Relaxed structures: Pnma Ca2GeO4(010) on Pnma Ca2SiO4(010)

1 cell of Ca2GeO4(010) on 1 of Ca2SiO4(010), with [001] along [001]; the film is strained by −1.6% and −3.1% in the plane and +2.3% along its normal. The learned potential PET-MAD placed the film on the substrate, for up to three pairs of terminations. DFT then relaxed up to 6 Å on each side of the interface, with the rest of the substrate held and the rest of the film rigid, and the same atoms of each slab alone.

The interface (48 Ca, 12 Ge, 96 O and 12 Si atoms), relaxed in r2SCAN+rVV10:
168
Lattice="5.0723 0 0 0 11.1736 0 0 0 53.76" pbc="T T F"
O 3.615 1.5 6.718
Ca 4.864 10.66 6.697
O 4.601 8.242 7.191
O 4.279 5.368 7.844
O 1.182 0.945 7.963
Si 2.817 1.035 8.051
Ca 4.944 3.193 8.078
Si 4.879 6.88 8.138
O 1.393 6.76 8.341
O 3.411 10.685 8.296
Ca 2.585 8.597 8.47
O 3.419 1.922 9.306
O 4.052 7.295 9.546
Ca 2.632 5.454 9.589
Ca 5.036 0.123 9.858
O 0.966 3.671 10.12
O 1.412 9.444 10.196
Si 0.379 4.486 11.432
O 3.826 4.514 11.45
O 1.086 5.967 11.406
O 1.507 0.483 11.503
Ca 2.578 2.485 11.495
Ca 5.062 7.978 11.468
Si 2.149 10.131 11.486
O 3.771 10.173 11.453
O 1.028 3.767 12.773
O 1.508 9.353 12.773
Ca 0 0 13.145
Ca 2.536 5.587 13.145
O 3.564 1.82 13.517
O 4.044 7.407 13.517
O 1.276 1.039 14.831
Si 2.902 1.081 14.831
Ca 0.053 3.136 14.831
O 4.046 5.149 14.831
O 1.26 6.626 14.831
Si 4.707 6.668 14.831
Ca 2.483 8.723 14.831
O 3.563 10.736 14.831
O 3.564 1.82 16.146
O 4.044 7.407 16.146
Ca 0 0 16.518
Ca 2.536 5.587 16.518
O 1.028 3.767 16.89
O 1.508 9.353 16.89
O 1.51 0.437 18.204
Ca 2.59 2.45 18.204
Si 0.366 4.506 18.204
O 3.812 4.548 18.204
O 1.026 6.024 18.204
Ca 5.019 8.037 18.204
Si 2.17 10.092 18.204
O 3.796 10.135 18.204
O 1.028 3.767 19.518
O 1.508 9.353 19.518
Ca 0 0 19.89
Ca 2.536 5.587 19.89
O 3.564 1.82 20.262
O 4.044 7.407 20.262
O 1.278 1.036 21.573
Si 2.904 1.077 21.571
Ca 0.051 3.136 21.57
O 4.044 5.147 21.57
O 1.258 6.623 21.574
Si 4.705 6.664 21.571
Ca 2.486 8.723 21.57
O 3.565 10.734 21.57
O 3.569 1.815 22.882
O 4.04 7.402 22.882
Ca 5.072 0.003 23.256
Ca 2.537 5.589 23.256
O 1.037 3.767 23.619
O 1.5 9.354 23.619
O 1.509 0.431 24.944
Ca 2.587 2.445 24.916
Si 0.372 4.498 24.934
O 3.82 4.538 24.923
O 1.028 6.018 24.944
Ca 5.023 8.032 24.916
Si 2.165 10.085 24.934
O 3.79 10.126 24.923
O 1.034 3.761 26.247
O 1.503 9.347 26.247
Ca 2.553 5.547 26.616
Ca 5.057 11.133 26.616
O 3.63 1.852 26.931
O 3.98 7.44 26.932
O 1.162 1.009 28.323
Ge 2.894 1.08 28.337
Ca 0.079 3.125 28.316
O 3.98 5.048 28.346
O 1.375 6.595 28.324
Ge 4.716 6.666 28.336
Ca 2.459 8.712 28.316
O 3.63 10.635 28.347
O 3.63 1.855 29.74
O 3.979 7.441 29.74
Ca 2.535 5.582 30.058
Ca 0.003 11.17 30.059
O 1.094 3.714 30.368
O 1.443 9.301 30.367
O 1.446 0.516 31.777
Ca 2.612 2.443 31.776
Ge 0.358 4.483 31.776
O 3.7 4.555 31.777
O 1.092 6.103 31.776
Ca 4.998 8.03 31.776
Ge 2.18 10.07 31.775
O 3.911 10.141 31.776
O 1.091 3.72 33.188
O 1.448 9.305 33.187
Ca 2.537 5.574 33.498
Ca 0.001 11.159 33.499
O 3.627 1.841 33.808
O 3.985 7.428 33.809
O 1.156 1.026 35.229
Ge 2.89 1.094 35.227
Ca 0.072 3.127 35.229
O 3.981 5.064 35.228
O 1.381 6.608 35.231
Ge 4.721 6.679 35.229
Ca 2.468 8.712 35.23
O 3.628 10.652 35.229
O 3.627 1.841 36.647
O 3.982 7.428 36.647
Ca 2.537 5.573 36.961
Ca 0.001 11.161 36.959
O 1.091 3.718 37.275
O 1.446 9.305 37.274
O 1.445 0.496 38.692
Ca 2.604 2.433 38.691
Ge 0.353 4.467 38.693
O 3.692 4.534 38.691
O 1.092 6.082 38.691
Ca 5.004 8.022 38.691
Ge 2.184 10.054 38.692
O 3.917 10.125 38.69
O 1.091 3.72 40.113
O 1.448 9.305 40.111
Ca 2.537 5.574 40.422
Ca 0.001 11.159 40.423
O 3.627 1.841 40.732
O 3.985 7.428 40.734
Ca 0.068 3.086 42.11
O 3.986 5.013 42.115
Ge 4.704 6.64 42.122
O 1.184 1.034 42.159
Ge 2.917 1.084 42.179
O 1.36 6.581 42.153
Ca 2.485 8.763 42.155
O 3.707 10.678 42.215
O 3.891 7.365 43.5
O 3.574 1.943 43.583
Ca 2.503 5.444 43.792
Ca 0.104 0.15 44.076
O 1.496 9.456 44.097
O 0.969 3.586 44.275
Ca 0.046 8.166 45.211
O 0.914 6.119 45.346
O 4.052 10.07 45.504
Ca 2.465 2.422 45.621
Ge 0.262 4.495 45.623
Ge 2.345 9.91 45.637
O 3.594 4.628 45.718
O 1.681 0.359 45.851
O 2.052 8.408 46.589
Ca 2.306 6.117 47.012
O 1.129 4.042 47.062

The strained slab of Pnma Ca2GeO4(010) alone (24 Ca, 12 Ge and 48 O atoms), relaxed in r2SCAN+rVV10:
84
Lattice="5.0723 0 0 0 11.1736 0 0 0 33.6" pbc="T T F"
O 3.666 1.521 6.705
Ca 4.837 10.618 6.743
O 4.585 8.323 7.172
O 4.216 5.203 7.906
O 1.057 0.927 8.041
Ge 2.798 1.065 8.145
Ca 5.001 3.137 8.135
Ge 4.882 6.825 8.13
O 1.517 6.663 8.265
O 3.455 10.616 8.414
Ca 2.581 8.565 8.55
O 3.504 1.98 9.489
Ca 2.642 5.403 9.684
O 4.034 7.278 9.669
Ca 5.042 0.115 9.968
O 1.033 3.618 10.177
O 1.358 9.372 10.258
O 1.173 6.062 11.543
O 1.446 0.555 11.646
Ge 0.381 4.484 11.582
O 3.719 4.534 11.603
Ca 5.022 7.973 11.611
Ge 2.167 10.101 11.64
O 3.897 10.159 11.608
Ca 2.603 2.478 11.656
O 1.091 3.721 13.028
O 1.448 9.306 13.026
Ca 2.537 5.575 13.338
Ca 0.001 11.16 13.338
O 3.627 1.842 13.648
O 3.985 7.429 13.649
O 1.156 1.027 15.069
Ge 2.89 1.095 15.067
Ca 0.072 3.128 15.069
O 3.981 5.065 15.068
O 1.382 6.609 15.07
Ge 4.721 6.68 15.069
Ca 2.468 8.713 15.07
O 3.628 10.652 15.068
O 3.627 1.842 16.486
O 3.983 7.428 16.487
Ca 2.537 5.574 16.8
Ca 0.001 11.162 16.799
O 1.091 3.719 17.114
O 1.446 9.306 17.113
O 1.445 0.496 18.532
Ca 2.604 2.434 18.53
Ge 0.353 4.468 18.533
O 3.692 4.535 18.531
O 1.092 6.083 18.531
Ca 5.004 8.023 18.53
Ge 2.184 10.055 18.531
O 3.917 10.126 18.529
O 1.091 3.721 19.952
O 1.448 9.306 19.951
Ca 2.537 5.575 20.262
Ca 0.001 11.16 20.263
O 3.627 1.842 20.572
O 3.985 7.429 20.574
Ca 0.069 3.087 21.95
O 1.184 1.035 21.999
Ge 2.918 1.085 22.019
O 3.986 5.013 21.954
O 1.36 6.582 21.993
Ge 4.704 6.641 21.961
Ca 2.485 8.764 21.995
O 3.707 10.679 22.055
O 3.891 7.366 23.339
O 3.574 1.944 23.423
Ca 2.504 5.445 23.631
Ca 0.104 0.151 23.916
O 1.496 9.456 23.937
O 0.969 3.587 24.115
Ca 0.046 8.167 25.05
O 0.914 6.12 25.185
O 4.052 10.07 25.343
Ca 2.465 2.423 25.46
Ge 0.262 4.496 25.462
Ge 2.345 9.911 25.476
O 3.594 4.628 25.557
O 1.681 0.36 25.691
O 2.052 8.409 26.429
O 1.129 4.043 26.901
Ca 2.306 6.118 26.851
